Relaxed structures: I41/a BaAu2O4(110) on Pm-3m RbAu(110)

2 cells of BaAu2O4(110) on 4 of RbAu(110), with [1-1-1] along [1-11]; the film is strained by +3.0% and −3.8% in the plane and +0.3% along its normal. The learned potential PET-MAD placed the film on the substrate, for up to three pairs of terminations. DFT then relaxed up to 6 Å on each side of the interface, with the rest of the substrate held and the rest of the film rigid, and the same atoms of each slab alone.

The interface (64 Au, 16 Ba, 64 O and 32 Rb atoms), relaxed in r2SCAN+rVV10:
176
Lattice="4.0465 5.7226 0 -12.1395 5.7226 0 0 0 53.76" pbc="T T F"
Rb -4.05 2.87 7.161
Rb -0.003 2.87 7.161
Rb -8.096 8.593 7.161
Rb -4.05 8.593 7.161
Au -10.124 5.735 7.343
Au -6.077 5.735 7.343
Au -2.031 5.735 7.343
Au 2.016 5.735 7.343
Au -6.072 2.867 10.014
Au -2.025 2.867 10.014
Au 2.021 2.867 10.014
Au -6.072 8.59 10.014
Rb -0.003 0.004 10.094
Rb -8.096 5.726 10.094
Rb -4.049 5.726 10.094
Rb -0.003 5.726 10.094
Rb -4.046 2.861 12.898
Rb 0 2.861 12.898
Au -10.116 5.723 12.898
Au -6.07 5.723 12.898
Au -2.023 5.723 12.898
Au 2.023 5.723 12.898
Rb -8.093 8.584 12.898
Rb -4.047 8.584 12.898
Rb 0 0 15.759
Au -6.07 2.861 15.759
Au -2.023 2.861 15.759
Au 2.023 2.861 15.759
Rb -8.093 5.723 15.759
Rb -4.046 5.723 15.759
Rb 0 5.723 15.759
Au -6.07 8.584 15.759
Rb -4.046 2.861 18.621
Rb 0 2.861 18.621
Au -10.116 5.723 18.621
Au -6.07 5.723 18.621
Au -2.023 5.723 18.621
Au 2.023 5.723 18.621
Rb -8.093 8.584 18.621
Rb -4.047 8.584 18.621
Rb 0 0 21.482
Au -6.07 2.861 21.482
Au -2.023 2.861 21.482
Au 2.023 2.861 21.482
Rb -8.093 5.723 21.482
Rb -4.046 5.723 21.482
Rb 0 5.723 21.482
Au -6.07 8.584 21.482
Rb -0.032 2.872 24.1
Rb -3.991 8.711 24.191
Rb -4.017 3.094 24.418
Au -6.115 5.961 24.415
Au -1.305 5.835 24.715
Rb -8.447 8.473 24.654
Au -10.699 5.618 24.783
Au 1.386 5.894 24.837
Au -3.701 5.821 25.887
Au -8.51 5.394 26.326
Au -0.724 0.902 26.382
Au -6.08 4.7 27.019
Rb 0.353 4.52 27.783
Rb -5.593 7.763 27.808
O 0.278 1.763 27.989
Au -3.758 4.607 28.237
Rb -1.664 7.394 28.204
Rb -7.63 10.332 28.438
Au -9.926 7.496 28.54
O -1.876 4.81 29.183
O -8.037 7.594 29.227
O -4.16 3.226 29.595
Ba -1.839 2.069 29.91
Ba -7.852 4.928 30.032
O 0.461 5.69 30.262
O -5.681 8.649 30.286
O -2.998 8.265 30.353
O 3.154 5.356 30.518
Au -1.424 5.663 30.945
Au 1.608 4.226 31.024
Au -4.484 7.149 30.98
Au -7.546 8.491 31.002
O 0.017 3.057 31.548
O -6.039 5.935 31.561
O -3.3 5.7 31.668
O -9.409 8.434 31.721
Ba -4.986 3.448 32.043
Ba -11.166 6.333 32.183
O -2.51 2.386 32.499
O -8.622 5.275 32.514
O -0.859 6.546 32.67
O -6.958 9.413 32.691
Au -0.972 3.447 33.262
Au -7.044 6.314 33.267
Au 1.043 6.307 33.27
Au -5.042 9.176 33.276
O 2.94 6.048 33.88
O -3.137 8.934 33.859
O 0.572 4.499 34.027
O -5.495 7.362 34.025
Ba -2.996 6.281 34.362
Ba -9.084 9.134 34.393
O -4.699 4.112 34.748
O -10.769 6.974 34.748
O -1.946 3.84 34.978
O -8.016 6.701 34.978
Au -0.478 1.268 35.532
Au -3.515 2.698 35.531
Au -6.548 4.13 35.532
Au -9.585 5.559 35.531
O -1.039 7.282 36.087
O -7.109 10.143 36.087
O -2.328 1.284 36.312
O -8.397 4.145 36.312
Ba 0.021 4.854 36.685
Ba -6.049 7.715 36.685
O 2.517 3.796 37.053
O -3.552 6.658 37.053
O 0.151 2.218 37.196
O -5.919 5.079 37.196
Au -4.018 4.844 37.809
Au -10.088 7.705 37.809
Au -1.998 7.707 37.812
Au -8.068 10.569 37.812
O -2.12 4.608 38.426
O -8.19 7.47 38.426
O -4.488 3.031 38.57
O -10.558 5.893 38.57
Ba -1.989 1.973 38.937
Ba -8.058 4.834 38.937
O 0.359 5.543 39.306
O -5.711 8.404 39.306
O 3.112 5.27 39.536
O -2.958 8.132 39.536
Au 1.543 4.129 40.089
Au -1.49 5.56 40.09
Au -4.527 6.99 40.089
Au -7.559 8.422 40.09
O -0.027 2.99 40.645
O -6.097 5.851 40.645
O -3.339 5.576 40.87
O -9.409 8.437 40.87
Ba -5.037 3.423 41.243
Ba -11.107 6.284 41.243
O -2.543 2.316 41.598
O -8.612 5.177 41.598
O -0.883 6.477 41.774
O -6.953 9.339 41.774
Au 1.031 6.211 42.324
Au -5.038 9.072 42.324
Au -0.985 3.36 42.381
Au -7.054 6.221 42.381
O 2.953 5.97 42.792
O -3.117 8.831 42.792
O 0.552 4.421 43.165
O -5.518 7.282 43.165
Ba -2.928 6.16 43.611
Ba -8.998 9.022 43.611
O -4.642 4.022 43.873
O -10.712 6.883 43.873
O -1.922 3.692 44.136
O -7.992 6.553 44.136
Au -0.488 1.157 44.495
Au -6.558 4.018 44.495
Au -3.497 2.541 44.663
Au -9.567 5.402 44.663
O 1.697 6.737 45.23
O -4.373 9.598 45.23
O -0.912 7.059 45.382
O -6.981 9.92 45.382
Ba 0.225 4.391 45.904
Ba -5.845 7.253 45.904
O -3.43 6.575 46.328
O -9.5 9.437 46.328
O 0.147 1.526 46.384
O -5.923 4.387 46.384
Au -2.221 8.086 46.55
Au -8.291 10.948 46.55

The strained slab of I41/a BaAu2O4(110) alone (32 Au, 16 Ba and 64 O atoms), relaxed in r2SCAN+rVV10:
112
Lattice="4.0465 5.7226 0 -12.1395 5.7226 0 0 0 32" pbc="T T F"
O 0.325 1.497 7.092
O -5.745 4.36 7.091
Au -3.967 4.587 7.533
Au -10.037 7.448 7.533
O -2.118 4.644 8.019
O -8.188 7.505 8.019
Ba -1.855 1.88 8.342
Ba -7.925 4.741 8.342
O 0.366 5.646 8.855
O -5.703 8.507 8.855
O 3.097 5.378 9.272
O -2.973 8.24 9.272
Au 1.549 4.239 9.615
Au -1.477 5.651 9.58
Au -4.521 7.1 9.615
Au -7.547 8.512 9.58
O -0.032 3.046 10.086
O -6.101 5.908 10.086
O -3.331 5.666 10.346
O -9.401 8.527 10.346
Ba -5.06 3.486 10.695
Ba -11.13 6.347 10.695
O -2.527 2.392 11.023
O -8.597 5.253 11.023
O -0.854 6.594 11.224
O -6.923 9.456 11.224
Au -0.992 3.446 11.805
Au -7.061 6.307 11.805
Au 1.039 6.325 11.827
Au -5.031 9.186 11.826
O 2.934 6.064 12.436
O -3.135 8.925 12.436
O 0.554 4.508 12.583
O -5.516 7.369 12.583
Ba -3.005 6.29 12.959
Ba -9.074 9.151 12.959
O -4.7 4.112 13.309
O -10.77 6.973 13.309
O -1.948 3.839 13.539
O -8.017 6.7 13.539
Au -0.479 1.267 14.093
Au -3.516 2.697 14.092
Au -6.549 4.129 14.093
Au -9.586 5.558 14.092
O -1.04 7.281 14.648
O -7.11 10.142 14.648
O -2.329 1.283 14.873
O -8.399 4.144 14.873
Ba 0.019 4.853 15.246
Ba -6.05 7.714 15.246
O 2.516 3.795 15.614
O -3.554 6.657 15.614
O 0.149 2.216 15.758
O -5.92 5.078 15.758
Au -4.02 4.843 16.37
Au -10.089 7.704 16.37
Au -2 7.706 16.373
Au -8.069 10.568 16.373
O -2.121 4.607 16.987
O -8.191 7.469 16.987
O -4.489 3.03 17.131
O -10.559 5.892 17.131
Ba -1.99 1.972 17.498
Ba -8.059 4.833 17.498
O 0.358 5.542 17.867
O -5.712 8.403 17.867
O 3.111 5.269 18.097
O -2.959 8.131 18.097
Au 1.542 4.128 18.651
Au -1.491 5.559 18.651
Au -4.528 6.989 18.651
Au -7.56 8.421 18.651
O -0.029 2.989 19.206
O -6.098 5.85 19.206
O -3.34 5.575 19.431
O -9.41 8.436 19.431
Ba -5.039 3.422 19.804
Ba -11.108 6.283 19.804
O -2.544 2.315 20.159
O -8.614 5.176 20.159
O -0.884 6.476 20.335
O -6.954 9.338 20.335
Au -0.986 3.359 20.942
Au -7.056 6.22 20.942
Au 1.03 6.21 20.886
Au -5.04 9.071 20.886
O 2.952 5.969 21.353
O -3.118 8.83 21.353
O 0.551 4.42 21.726
O -5.519 7.281 21.726
Ba -2.93 6.159 22.172
Ba -8.999 9.021 22.172
O -4.644 4.021 22.434
O -10.713 6.883 22.434
O -1.923 3.691 22.698
O -7.993 6.552 22.698
Au -0.489 1.156 23.056
Au -6.559 4.017 23.056
Au -3.498 2.54 23.224
Au -9.568 5.401 23.224
O 1.696 6.736 23.792
O -4.374 9.597 23.792
O -0.913 7.058 23.943
O -6.982 9.919 23.943
Ba 0.224 4.391 24.465
Ba -5.846 7.252 24.465
O 0.146 1.525 24.945
O -5.924 4.386 24.945
O -3.431 6.574 24.889
O -9.501 9.436 24.889
Au -2.223 8.085 25.111
Au -8.292 10.947 25.111
